Relaxed structures from a DFT study of these cases:
- tetrakis(dimethylamido)hafnium adsorbed on a full inhibitor layer of chlorotrimethylsilane (bound by SiMe3Cl + H* → SiC3H9* + HCl; 2.5 per nm²) on amorphous HfO2 with 6.7 OH per nm²
- the reaction Hf(NMe2)4 → HfC8H24N4(H)* (in which the surface's O-H bond parts, with what it took from the surface in brackets; Hf(NMe2)4 = tetrakis(dimethylamido)hafnium) at a full inhibitor layer of chlorotrimethylsilane (bound by SiMe3Cl + H* → SiC3H9* + HCl; 2.5 per nm²) on amorphous HfO2 with 6.7 OH per nm²
- the reaction O-H* + Hf(NMe2)4 → O-Hf(NMe2)3* + HNMe2 (Hf(NMe2)4 = tetrakis(dimethylamido)hafnium) at a full inhibitor layer of chlorotrimethylsilane (bound by SiMe3Cl + H* → SiC3H9* + HCl; 2.5 per nm²) on amorphous HfO2 with 6.7 OH per nm²
- the reaction O-[C3H9Si]* + Hf(NMe2)4 → O-Hf(NMe2)3* + [C3H9Si]NMe2 (Hf(NMe2)4 = tetrakis(dimethylamido)hafnium) at a full inhibitor layer of chlorotrimethylsilane (bound by SiMe3Cl + H* → SiC3H9* + HCl; 2.5 per nm²) on amorphous HfO2 with 6.7 OH per nm²
- tetrakis(dimethylamido)hafnium adsorbed on a full inhibitor layer of chlorotrimethylsilane (bound by SiMe3Cl + H* → SiC3H9* + HCl; 2.5 per nm²), less one molecule per cell, on amorphous HfO2 with 6.7 OH per nm²
- the reaction O-H* + Hf(NMe2)4 → O-Hf(NMe2)3* + HNMe2 (Hf(NMe2)4 = tetrakis(dimethylamido)hafnium) at a full inhibitor layer of chlorotrimethylsilane (bound by SiMe3Cl + H* → SiC3H9* + HCl; 2.5 per nm²), less one molecule per cell, on amorphous HfO2 with 6.7 OH per nm²
- the reaction Hf(NMe2)4 → HfC8H24N4(H)* (in which the surface's O-H bond parts, with what it took from the surface in brackets; Hf(NMe2)4 = tetrakis(dimethylamido)hafnium) at a full inhibitor layer of chlorotrimethylsilane (bound by SiMe3Cl + H* → SiC3H9* + HCl; 2.5 per nm²), less one molecule per cell, on amorphous HfO2 with 6.7 OH per nm²
- the reaction O-[C3H9Si]* + Hf(NMe2)4 → O-Hf(NMe2)3* + [C3H9Si]NMe2 (Hf(NMe2)4 = tetrakis(dimethylamido)hafnium) at a full inhibitor layer of chlorotrimethylsilane (bound by SiMe3Cl + H* → SiC3H9* + HCl; 2.5 per nm²), less one molecule per cell, on amorphous HfO2 with 6.7 OH per nm²

They can include metastable forms and reference structures, such as a clean host or a free molecule. Learned potentials proposed many of the starting structures, and made any amorphous part.

A slab (C9H38Hf28O63Si3), relaxed in r2SCAN+rVV10 with the first 49 atoms held:
141
Lattice="11.0452 0 0 -0.3012 10.8186 0 0 0 30" pbc="T T F"
H 3.936 6.808 6
O 4.147 7.473 6.655
H 0.503 1.544 7.021
H 2.618 3.776 7.005
O 1.034 0.885 7.479
O 1.971 3.436 7.627
H 6.892 8.544 7.691
O 1.544 9.102 7.87
O 9.528 8.735 8.066
Hf 3.057 7.979 8.209
H 4.377 10.627 8.22
O 2.018 6.307 8.3
O 4.565 9.685 8.312
O 6.901 8.257 8.61
Hf -0.088 9.996 8.559
O 10.165 4.413 8.75
Hf 2.333 1.742 8.914
O 4.261 1.958 8.916
Hf 1.026 4.792 8.981
H 6.879 6.044 8.958
O 9.872 0.572 9.287
O 6.962 5.309 9.578
O 7.571 2.533 9.751
Hf 8.725 8.243 9.782
O 1.72 0.124 9.932
Hf 5.617 9.168 10.042
O 1.548 3.061 10.13
Hf 8.717 4.309 10.109
O 3.958 7.954 10.117
Hf 5.618 2.347 10.356
O 9.403 6.454 10.389
O 10.53 9.066 10.431
O 5.564 0.263 10.567
Hf 8.797 1.012 10.78
O 7.66 9.826 10.836
O 0.983 5.385 10.872
O 5.046 4.194 10.951
O 6.887 7.56 10.973
O 9.74 2.813 11.216
Hf 6.206 5.764 11.69
O 1.466 8.172 11.661
Hf 0.733 10.249 11.7
Hf -0.152 6.857 11.828
Hf 0.517 3.438 11.92
O 7.726 4.499 11.956
O 4.279 2.079 12.061
O 6.846 1.814 12.203
Hf 3.387 7.977 12.179
O 5.192 9.052 12.168
O 9.969 0.182 12.262
O 0.999 1.495 12.351
O 4.184 6.127 12.351
Hf 5.168 0.302 12.64
O 10.29 5.046 12.604
O 2.787 10.195 12.567
Hf 7.385 8.705 12.745
Hf 4.04 3.955 12.817
O 9.403 8.107 12.794
O 2.069 4.017 13.152
O 6.754 6.889 13.471
O 6.71 10.471 13.472
Hf 7.49 3.149 13.58
O 5.809 4.309 13.605
O 0.443 9.914 13.732
O 0.369 6.89 13.933
Hf 10.794 1.074 13.998
O -0.054 3.168 14.218
O 2.992 8.104 14.238
O 8.863 1.751 14.293
O 4.509 0 14.557
Hf 10.225 5.165 14.591
O 3.856 2.779 14.812
O 8.294 4.682 14.828
Hf 10.135 8.608 14.752
O 7.927 8.781 14.848
Hf 2.249 10.078 14.76
O 6.496 1.878 14.957
H 5.795 4.794 15
Hf 7.902 0.165 15.14
O 1.561 1.239 15.079
Hf 1.871 3.363 15.114
O 3.215 5.226 15.149
Hf 7.395 6.671 15.364
Hf 1.908 6.823 15.385
O 9.616 10.537 15.397
O 9.435 6.85 15.626
O 0.753 5.052 15.828
Hf 4.826 1.463 15.914
O 5.898 5.246 15.915
O 0.985 8.645 15.87
O 3.089 10.809 16.688
O 6.704 0.138 16.842
H 6.342 8.535 16.829
O 6.461 7.582 16.871
Hf 4.192 4.886 16.952
O 2.569 3.472 17.17
O 2.951 6.64 17.202
H 10.47 2.895 17.299
H 2.757 0.128 17.399
H 0.307 1.36 17.365
O 5.134 2.939 17.416
H 6.052 3.063 17.682
C 0.072 2.27 17.924
H 3.041 7.166 17.999
H 7.583 4.485 18.062
H 9.147 10.123 18.102
H 8.117 8.684 18.187
H 8.243 2.183 18.425
Si 1.598 3.182 18.497
H 8.031 6.121 18.517
Si 6.801 10.797 18.456
H 0.604 5.439 18.611
C 8.285 9.676 18.609
O 4.787 5.464 18.746
H 10.532 1.979 18.8
C 7.663 5.17 18.911
H 4.868 9.303 18.875
C 7.614 1.641 19.136
H 4.801 0.175 19.241
H 2.695 1.099 19.344
C 1.133 4.788 19.31
C 5.263 10.216 19.325
H 6.763 2.27 19.395
H 8.428 4.769 19.581
C 2.549 2.122 19.699
H 2.019 5.316 19.673
H 8.556 9.555 19.662
Si 6.034 5.479 19.803
H 3.536 2.553 19.882
H 6.481 7.894 19.948
H 8.201 1.517 20.051
H 0.481 4.603 20.168
H 5.435 10.03 20.387
H 2.027 2.058 20.657
H 5.497 3.2 20.731
C 6.189 7.124 20.662
C 5.704 4.194 21.128
H 5.251 7.43 21.132
H 6.955 7.08 21.442
H 4.831 4.495 21.715
H 6.549 4.106 21.816

A slab (C17H62Hf29N4O63Si3), relaxed in r2SCAN+rVV10 with the first 49 atoms held:
178
Lattice="11.0452 0 0 -0.3012 10.8186 0 0 0 32.5" pbc="T T F"
H 3.936 6.808 6
O 4.147 7.473 6.655
H 0.503 1.544 7.021
H 2.618 3.776 7.005
O 1.034 0.885 7.479
O 1.971 3.436 7.627
H 6.892 8.544 7.691
O 1.544 9.102 7.869
O 9.528 8.735 8.066
Hf 3.057 7.979 8.209
H 4.377 10.627 8.22
O 2.018 6.307 8.3
O 4.565 9.685 8.312
O 6.901 8.257 8.61
Hf -0.088 9.996 8.559
O 10.165 4.413 8.75
Hf 2.333 1.742 8.914
O 4.261 1.958 8.916
Hf 1.026 4.792 8.981
H 6.879 6.044 8.958
O 9.872 0.572 9.287
O 6.962 5.309 9.578
O 7.571 2.533 9.751
Hf 8.725 8.243 9.782
O 1.72 0.124 9.932
Hf 5.617 9.168 10.042
O 1.548 3.061 10.13
Hf 8.717 4.309 10.109
O 3.958 7.954 10.117
Hf 5.618 2.347 10.356
O 9.403 6.454 10.389
O 10.53 9.066 10.431
O 5.564 0.263 10.567
Hf 8.797 1.012 10.78
O 7.66 9.826 10.836
O 0.983 5.385 10.872
O 5.046 4.194 10.951
O 6.887 7.56 10.973
O 9.74 2.813 11.216
Hf 6.206 5.764 11.69
O 1.466 8.172 11.661
Hf 0.733 10.249 11.7
Hf -0.152 6.857 11.828
Hf 0.517 3.438 11.92
O 7.726 4.499 11.956
O 4.279 2.079 12.061
O 6.846 1.814 12.203
Hf 3.387 7.977 12.179
O 5.192 9.052 12.168
O 9.98 0.177 12.256
O 1.012 1.497 12.346
O 4.188 6.133 12.348
Hf 5.172 0.299 12.637
O 10.277 5.052 12.603
O 2.796 10.184 12.581
Hf 7.391 8.704 12.737
Hf 4.032 3.963 12.801
O 9.42 8.107 12.786
O 2.057 4.063 13.135
O 6.759 6.899 13.482
O 6.705 10.464 13.458
Hf 7.458 3.162 13.599
O 5.788 4.323 13.635
O 0.463 9.916 13.731
O 0.373 6.876 13.95
Hf 10.798 1.082 13.985
O -0.056 3.173 14.187
O 8.864 1.774 14.274
O 3 8.085 14.262
O 4.532 0.011 14.565
Hf 10.202 5.163 14.589
O 3.817 2.767 14.657
Hf 10.16 8.608 14.743
Hf 2.271 10.053 14.747
O 7.962 8.791 14.82
O 8.267 4.696 14.854
O 6.498 1.851 15.035
Hf 7.925 0.164 15.115
O 1.548 1.26 15.078
Hf 1.859 3.377 15.083
H 5.711 4.934 15.082
O 3.208 5.185 15.197
Hf 7.402 6.739 15.391
Hf 1.908 6.78 15.42
O 9.642 10.549 15.379
O 9.445 6.86 15.633
O 0.725 5.003 15.836
Hf 4.714 1.566 15.854
O 1 8.647 15.874
O 5.826 5.409 15.972
O 3.386 0.081 16.663
O 6.591 7.739 16.925
H 6.604 8.706 16.903
O 6.762 10.771 16.946
H 9.307 2.034 17.125
O 2.693 3.262 17.126
Hf 4.157 4.928 17.082
H 6.211 3.224 17.222
H 2.687 0.293 17.289
H 0.452 1.063 17.315
O 5.271 3.028 17.306
O 2.732 6.473 17.295
H 7.921 2.797 17.894
H 2.828 8.98 17.905
H 9.721 9.993 17.918
C 8.68 2.024 18.023
H 7.074 5.359 18.115
H 2.716 6.884 18.234
Si 7.885 0.348 18.321
C 0.911 1.183 18.298
H 8.772 4.85 18.314
H 8.359 6.563 18.29
H 4.462 8.47 18.299
H 0.16 4.373 18.354
H 1.446 0.255 18.53
Si 1.965 2.718 18.532
H 8.49 8.877 18.502
C 8.017 5.58 18.615
C 8.904 9.879 18.634
C 3.504 8.764 18.737
H 9.313 2.341 18.854
O 4.648 5.461 18.913
H 0.108 1.227 19.037
C 0.866 4.092 19.14
H 0.931 8.208 19.241
H 3.839 1.359 19.316
H 6.484 7.764 19.296
H 3.637 9.706 19.29
H 1.442 4.986 19.393
H 6.038 1.357 19.59
N 2.953 7.704 19.576
H 9.33 9.95 19.64
C 6.676 0.482 19.73
C 3.3 2.221 19.72
H 5.721 10.427 19.755
H 4.015 3.022 19.904
H 0.31 3.779 20.027
C 1.643 8.096 20.074
C 6.607 7.899 20.376
H 6.694 3.307 20.518
Si 7.852 5.498 20.453
H 10.273 5.668 20.588
H 7.565 8.394 20.563
H 1.677 9.052 20.616
H 7.165 0.571 20.703
H 2.858 1.911 20.671
Hf 4.17 6.384 20.674
H 8.424 3.162 20.795
H 1.242 7.345 20.758
H 5.83 8.563 20.767
C 7.541 3.76 21.036
N 6.521 6.589 21.073
H 9.581 7.202 21.073
C 9.466 6.12 21.171
H 3.889 9.555 21.252
N 3.289 4.905 21.755
H 5.204 4.067 21.936
H 1.304 5.565 21.903
H 7.381 3.678 22.112
H 1.519 3.828 22.154
H 9.621 5.852 22.218
H 3.903 2.939 22.284
C 1.972 4.816 22.331
N 3.875 7.733 22.317
C 3.873 9.177 22.275
C 4.211 3.988 22.386
C 6.763 6.815 22.525
H 7.786 7.152 22.706
H 2.983 9.601 22.769
H 4.746 9.615 22.8
H 6.068 7.566 22.886
H 6.591 5.89 23.081
H 1.992 4.972 23.421
H 4.321 4.192 23.466
C 3.747 7.335 23.703
H 3.814 6.253 23.817
H 2.783 7.66 24.129
H 4.527 7.783 24.347

A slab (C12H47Hf29N3O63Si2), relaxed in r2SCAN+rVV10 with the first 49 atoms held:
156
Lattice="11.0452 0 0 -0.3012 10.8186 0 0 0 32.5" pbc="T T F"
H 3.936 6.808 6
O 4.147 7.473 6.655
H 0.503 1.544 7.021
H 2.618 3.776 7.005
O 1.034 0.885 7.479
O 1.971 3.436 7.627
H 6.892 8.544 7.691
O 1.544 9.102 7.869
O 9.528 8.735 8.066
Hf 3.057 7.979 8.209
H 4.377 10.627 8.22
O 2.018 6.307 8.3
O 4.565 9.685 8.312
O 6.901 8.257 8.61
Hf -0.088 9.996 8.559
O 10.165 4.413 8.75
Hf 2.333 1.742 8.914
O 4.261 1.958 8.916
Hf 1.026 4.792 8.981
H 6.879 6.044 8.958
O 9.872 0.572 9.287
O 6.962 5.309 9.578
O 7.571 2.533 9.751
Hf 8.725 8.243 9.782
O 1.72 0.124 9.932
Hf 5.617 9.168 10.042
O 1.548 3.061 10.13
Hf 8.717 4.309 10.109
O 3.958 7.954 10.117
Hf 5.618 2.347 10.356
O 9.403 6.454 10.389
O 10.53 9.066 10.431
O 5.564 0.263 10.567
Hf 8.797 1.012 10.78
O 7.66 9.826 10.836
O 0.983 5.385 10.872
O 5.046 4.194 10.951
O 6.887 7.56 10.973
O 9.74 2.813 11.216
Hf 6.206 5.764 11.69
O 1.466 8.172 11.661
Hf 0.733 10.249 11.7
Hf -0.152 6.857 11.828
Hf 0.517 3.438 11.92
O 7.726 4.499 11.956
O 4.279 2.079 12.061
O 6.846 1.814 12.203
Hf 3.387 7.977 12.179
O 5.192 9.052 12.168
O 9.969 0.181 12.259
O 1.001 1.493 12.343
O 4.185 6.128 12.348
Hf 5.173 0.303 12.643
O 10.282 5.047 12.598
O 2.789 10.194 12.575
Hf 7.383 8.698 12.748
Hf 4.043 3.956 12.816
O 9.403 8.107 12.797
O 2.069 4.026 13.139
O 6.754 6.89 13.479
O 6.715 10.468 13.471
Hf 7.481 3.154 13.584
O 5.806 4.315 13.62
O 0.447 9.909 13.729
O 0.368 6.882 13.932
Hf 10.788 1.07 13.987
O -0.059 3.162 14.192
O 2.992 8.097 14.245
O 8.86 1.755 14.306
Hf 10.218 5.16 14.584
O 4.222 10.806 14.566
O 3.846 2.766 14.767
O 8.284 4.687 14.846
Hf 10.142 8.606 14.75
Hf 2.256 10.072 14.755
O 6.491 1.865 14.949
O 7.923 8.775 14.86
H 5.768 4.853 15.038
Hf 7.899 0.163 15.143
O 1.555 1.238 15.061
Hf 1.865 3.352 15.09
O 3.211 5.215 15.146
Hf 7.412 6.688 15.386
Hf 1.902 6.806 15.388
O 9.616 10.535 15.378
O 9.451 6.846 15.626
O 0.742 5.023 15.818
Hf 4.811 1.489 15.898
O 5.865 5.319 15.94
O 0.983 8.647 15.869
O 3.389 0.041 16.684
O 6.792 0.177 16.911
Hf 4.154 4.889 16.972
O 6.636 7.557 17.003
O 2.581 3.416 17.137
H 6.593 8.515 17.071
O 2.847 6.587 17.229
H 10.687 2.231 17.331
H 2.757 0.202 17.39
O 5.154 2.97 17.369
H 0.745 0.877 17.477
H 6.068 3.124 17.63
H 8.252 2.647 17.824
H 9.451 10.372 17.807
C 0.384 1.769 17.992
H 2.704 6.955 18.134
H 8.426 9.02 18.299
Si 7.459 0.328 18.433
H 2.163 9.146 18.408
Si 1.711 2.978 18.491
H 0.215 4.938 18.492
C 8.678 10.063 18.512
H 3.901 8.939 18.609
C 7.93 2.126 18.733
H 10.895 1.447 18.89
O 4.562 5.322 18.862
H 7.102 2.683 19.183
C 0.892 4.48 19.217
C 2.954 8.97 19.151
H 3.348 1.3 19.307
H 7.081 6.903 19.317
H 8.757 2.191 19.444
H 1.632 5.235 19.487
H 9.111 10.098 19.516
H 0.597 7.808 19.644
H 5.327 0.387 19.69
C 2.88 2.2 19.712
H 5.747 9.588 19.789
H 2.977 9.825 19.841
C 5.967 10.657 19.77
N 2.706 7.718 19.852
H 3.677 2.902 19.967
H 0.327 4.228 20.118
Hf 4.145 6.338 20.441
C 7.178 7.177 20.369
C 1.367 7.738 20.427
H 7.67 8.16 20.414
H 2.357 1.92 20.63
H 6.712 0.1 20.736
H 7.853 6.461 20.866
H 1.163 6.833 21.001
N 5.881 7.218 21.01
H 1.234 8.597 21.1
H 5.629 4.477 21.821
N 3.607 5.076 21.957
H 4.507 3.169 22.225
C 4.718 4.237 22.382
H 1.566 5.368 22.365
C 5.965 7.719 22.368
H 6.33 8.757 22.39
H 2.106 3.69 22.502
C 2.402 4.738 22.673
H 4.984 7.708 22.857
H 6.648 7.116 22.987
H 4.949 4.378 23.449
H 2.528 4.862 23.759

A slab (C14H54Hf29N4O63Si2), relaxed in r2SCAN+rVV10 with the first 49 atoms held:
166
Lattice="11.0452 0 0 -0.3012 10.8186 0 0 0 32.5" pbc="T T F"
H 3.936 6.808 6
O 4.147 7.473 6.655
H 0.503 1.544 7.021
H 2.618 3.776 7.005
O 1.034 0.885 7.479
O 1.971 3.436 7.627
H 6.892 8.544 7.691
O 1.544 9.102 7.869
O 9.528 8.735 8.066
Hf 3.057 7.979 8.209
H 4.377 10.627 8.22
O 2.018 6.307 8.3
O 4.565 9.685 8.312
O 6.901 8.257 8.61
Hf -0.088 9.996 8.559
O 10.165 4.413 8.75
Hf 2.333 1.742 8.914
O 4.261 1.958 8.916
Hf 1.026 4.792 8.981
H 6.879 6.044 8.958
O 9.872 0.572 9.287
O 6.962 5.309 9.578
O 7.571 2.533 9.751
Hf 8.725 8.243 9.782
O 1.72 0.124 9.932
Hf 5.617 9.168 10.042
O 1.548 3.061 10.13
Hf 8.717 4.309 10.109
O 3.958 7.954 10.117
Hf 5.618 2.347 10.356
O 9.403 6.454 10.389
O 10.53 9.066 10.431
O 5.564 0.263 10.567
Hf 8.797 1.012 10.78
O 7.66 9.826 10.836
O 0.983 5.385 10.872
O 5.046 4.194 10.951
O 6.887 7.56 10.973
O 9.74 2.813 11.216
Hf 6.206 5.764 11.69
O 1.466 8.172 11.661
Hf 0.733 10.249 11.7
Hf -0.152 6.857 11.828
Hf 0.517 3.438 11.92
O 7.726 4.499 11.956
O 4.279 2.079 12.061
O 6.846 1.814 12.203
Hf 3.387 7.977 12.179
O 5.192 9.052 12.168
O 9.911 0.18 12.284
O 0.963 1.466 12.339
O 4.178 6.115 12.334
O 10.273 5.034 12.567
O 2.757 10.174 12.55
Hf 5.212 0.324 12.652
Hf 4.051 3.994 12.812
O 9.403 8.101 12.842
Hf 7.393 8.677 12.76
O 2.098 3.875 13.146
O 6.787 6.855 13.483
O 6.728 10.433 13.489
Hf 7.466 3.136 13.595
O 5.798 4.331 13.645
O 0.411 9.895 13.727
O 0.411 6.831 13.89
Hf 10.735 1.058 13.985
O -0.077 3.146 14.162
O 3.033 8.091 14.237
O 8.842 1.784 14.382
O 4.439 0.011 14.511
Hf 10.247 5.129 14.545
Hf 2.234 10.054 14.72
O 6.422 1.849 14.827
O 8.278 4.728 14.829
Hf 10.15 8.616 14.808
O 7.878 8.7 14.942
H 5.756 5.038 14.961
O 3.241 5.194 14.984
O 1.515 1.21 15.079
Hf 1.855 3.271 15.115
Hf 7.851 0.151 15.189
O 3.891 2.851 15.193
Hf 1.938 6.752 15.322
Hf 7.511 6.65 15.382
O 9.588 10.515 15.387
O 9.519 6.804 15.6
O 0.775 5.003 15.759
O 1.009 8.586 15.818
O 5.84 5.462 15.904
Hf 4.961 1.243 16.022
O 6.55 0.091 16.691
O 3.04 10.742 16.685
Hf 4.149 4.585 16.757
O 2.91 6.366 17.142
H 10.494 2.327 17.23
O 2.367 3.477 17.218
H 4.923 8.248 17.164
H 2.673 0.17 17.332
O 5.118 2.759 17.475
O 7.238 7.259 17.486
H 0.438 9.802 17.511
H 10.24 4.049 17.595
H 0.19 7.314 17.61
H 6.482 6.734 17.792
C 10.64 3.11 17.983
H 2.814 6.656 18.049
H 5.79 2.824 18.156
C 4.624 8.41 18.198
H 3.617 8.835 18.182
N 9.779 8.751 18.175
H 5.716 10.09 18.159
H 10.182 10.807 18.17
H 9.783 6.641 18.324
C 10.71 9.861 18.281
C 10.475 7.49 18.378
Si 1.373 3.291 18.522
O 4.737 5.169 18.618
H 7.434 3.806 18.695
H 4.617 7.455 18.722
H 6.797 0.962 18.754
H 1.511 0.85 18.858
H 8.341 1.778 18.881
H 10.043 2.832 18.856
N 5.565 9.335 18.85
Hf 7.888 8.717 19.005
H 1.027 5.627 19.207
H 7.745 5.427 19.251
H 0.17 9.855 19.261
C 7.66 1.092 19.402
H 2.999 1.649 19.391
C 1.911 1.72 19.381
H -0.064 7.47 19.356
C 7.304 4.475 19.551
C 1.48 4.752 19.675
N 8.002 10.655 19.696
H 3.994 10.397 19.805
H 2.511 4.999 19.932
Si 5.497 4.723 19.987
C 4.928 9.882 20.059
H 4.941 2.261 20.151
H 10.072 0.836 20.312
H 7.343 1.602 20.325
H 1.558 1.659 20.414
H 7.899 4.073 20.373
H 9.447 6.166 20.404
H 0.934 4.551 20.602
H 5.595 10.574 20.565
C 9.352 0.089 20.675
H 4.684 9.065 20.741
C 4.847 3.15 20.775
N 8.148 7.791 20.808
H 5.685 7.001 20.942
H 9.612 10.001 20.911
H 3.796 3.248 21.057
C 9.02 6.714 21.239
C 5.258 6.054 21.271
H 4.192 6.201 21.466
H 8.924 0.478 21.612
H 5.414 2.966 21.693
H 6.984 9.29 21.748
H 9.85 7.102 21.849
H 8.47 5.996 21.864
C 7.619 8.442 22.001
H 5.733 5.788 22.218
H 7.028 7.741 22.603
H 8.434 8.811 22.64

A slab (C14H54Hf29N4O63Si2), relaxed in r2SCAN+rVV10 with the first 49 atoms held:
166
Lattice="11.0452 0 0 -0.3012 10.8186 0 0 0 32.5" pbc="T T F"
H 3.936 6.808 6
O 4.147 7.473 6.655
H 0.503 1.544 7.021
H 2.618 3.776 7.005
O 1.034 0.885 7.479
O 1.971 3.436 7.627
H 6.892 8.544 7.691
O 1.544 9.102 7.869
O 9.528 8.735 8.066
Hf 3.057 7.979 8.209
H 4.377 10.627 8.22
O 2.018 6.307 8.3
O 4.565 9.685 8.312
O 6.901 8.257 8.61
Hf -0.088 9.996 8.559
O 10.165 4.413 8.75
Hf 2.333 1.742 8.914
O 4.261 1.958 8.916
Hf 1.026 4.792 8.981
H 6.879 6.044 8.958
O 9.872 0.572 9.287
O 6.962 5.309 9.578
O 7.571 2.533 9.751
Hf 8.725 8.243 9.782
O 1.72 0.124 9.932
Hf 5.617 9.168 10.042
O 1.548 3.061 10.13
Hf 8.717 4.309 10.109
O 3.958 7.954 10.117
Hf 5.618 2.347 10.356
O 9.403 6.454 10.389
O 10.53 9.066 10.431
O 5.564 0.263 10.567
Hf 8.797 1.012 10.78
O 7.66 9.826 10.836
O 0.983 5.385 10.872
O 5.046 4.194 10.951
O 6.887 7.56 10.973
O 9.74 2.813 11.216
Hf 6.206 5.764 11.69
O 1.466 8.172 11.661
Hf 0.733 10.249 11.7
Hf -0.152 6.857 11.828
Hf 0.517 3.438 11.92
O 7.726 4.499 11.956
O 4.279 2.079 12.061
O 6.846 1.814 12.203
Hf 3.387 7.977 12.179
O 5.192 9.052 12.168
O 9.971 0.176 12.257
O 1 1.493 12.348
O 4.182 6.123 12.352
Hf 5.158 0.299 12.63
O 10.288 5.044 12.6
O 2.788 10.187 12.553
Hf 7.383 8.705 12.742
Hf 4.044 3.954 12.825
O 9.407 8.107 12.791
O 2.074 3.999 13.155
O 6.75 6.896 13.472
O 6.703 10.471 13.479
Hf 7.488 3.152 13.59
O 5.81 4.315 13.616
O 0.448 9.911 13.732
O 0.38 6.884 13.924
Hf 10.787 1.074 13.989
O -0.055 3.162 14.211
O 3.006 8.107 14.241
O 8.86 1.75 14.269
O 4.473 0.059 14.531
Hf 10.232 5.158 14.584
Hf 10.139 8.614 14.743
O 8.289 4.705 14.83
O 7.942 8.778 14.839
Hf 2.251 10.082 14.758
O 3.875 2.789 14.858
O 6.543 1.902 15.041
H 5.787 4.881 14.975
Hf 7.895 0.16 15.139
O 1.556 1.233 15.082
Hf 1.876 3.337 15.115
O 3.226 5.223 15.133
Hf 7.425 6.705 15.37
Hf 1.911 6.816 15.372
O 9.616 10.543 15.379
O 9.46 6.85 15.611
O 0.762 5.043 15.819
O 5.878 5.333 15.895
O 1.004 8.636 15.867
Hf 4.855 1.43 15.956
O 6.508 0.007 16.7
O 3.102 10.775 16.693
Hf 4.181 4.846 16.912
O 6.641 7.688 16.94
H 6.059 9.919 17.019
O 2.558 3.435 17.173
O 2.918 6.581 17.205
H 0.092 1.551 17.303
O 5.139 2.952 17.45
H 10.378 9.092 17.404
H 2.817 0.034 17.451
H 10.437 3.18 17.453
H 6.04 7.218 17.531
H 6.042 3.084 17.76
H 8.62 9.066 17.754
C -0.016 2.417 17.965
H 2.963 7.073 18.028
H 10.368 6.623 18.108
C 9.62 9.217 18.189
Si 1.644 3.07 18.523
H 8.658 6.751 18.513
H 9.688 10.261 18.52
O 4.915 5.604 18.612
H 7.732 4.476 18.693
H 10.458 2.086 18.839
H 1.738 8.673 18.79
C 9.67 6.921 18.904
H 0.977 5.408 18.952
H 3.594 1.732 19.305
N 9.86 8.301 19.288
H 2.103 0.765 19.407
C 2.527 1.765 19.538
C 1.452 4.618 19.535
H 6.937 7.725 19.549
H 3.107 9.583 19.467
H 6.899 3.278 19.709
C 7.254 4.313 19.664
C 2.351 8.812 19.686
H 9.82 6.261 19.762
H 2.422 4.985 19.881
H 2.916 7.878 19.878
Si 5.838 5.516 19.96
H 8.523 1.108 20.214
H 0.836 4.422 20.418
H 8.034 4.411 20.425
C 6.476 7.219 20.4
H 7.893 10.216 20.536
H 2.432 1.995 20.603
H 5.654 7.847 20.758
N 1.525 9.166 20.814
C 8.622 0.31 20.968
Hf 10.537 9.085 21.015
H 10.572 2.138 21.215
H 4.396 3.889 21.168
H 7.228 7.17 21.194
N 10.004 0.101 21.354
C 4.816 4.874 21.388
H 3.989 5.548 21.624
H 7.995 0.594 21.827
H 0.548 6.49 21.801
H 2.966 10.333 21.845
C 10.595 1.29 21.92
C 2.319 9.454 21.991
H 0.595 1.113 22.186
H 5.428 4.78 22.289
H 2.969 8.608 22.264
H 10.179 5.679 22.494
N 10.125 7.8 22.542
C 10.85 6.547 22.603
H 10.067 1.617 22.828
H 1.675 9.657 22.855
H 8.63 8.872 23.545
H 0.339 6.426 23.558
H 8.426 7.112 23.597
C 9.169 7.925 23.618
H 9.656 7.887 24.605
